Relaxed structures from a DFT study of the gas-phase oxidative addition Pt(CH3)2(CO)2 + HCl → PtH(CH3)2Cl(CO)2

They can include metastable forms and fragments. Learned potentials proposed many of the starting structures.

A free molecule (4 C, 1 Cl, 7 H, 2 O and 1 Pt atoms, singlet), relaxed in ωB97X-D3(BJ):
15
pbc="F F F"
Pt 0.076 -0.438 -0.221
C 0.834 0.582 1.419
H -0.033 0.992 1.953
H 1.379 -0.088 2.099
H 1.504 1.395 1.112
C -0.739 1.4 -0.733
H -1.715 1.458 -0.231
H -0.878 1.5 -1.819
H -0.096 2.219 -0.389
C -0.807 -1.236 -1.874
O -1.362 -1.607 -2.781
C 0.957 -2.14 0.468
O 1.441 -3.043 0.937
Cl -1.901 -1.07 1.035
H 1.338 0.075 -0.977
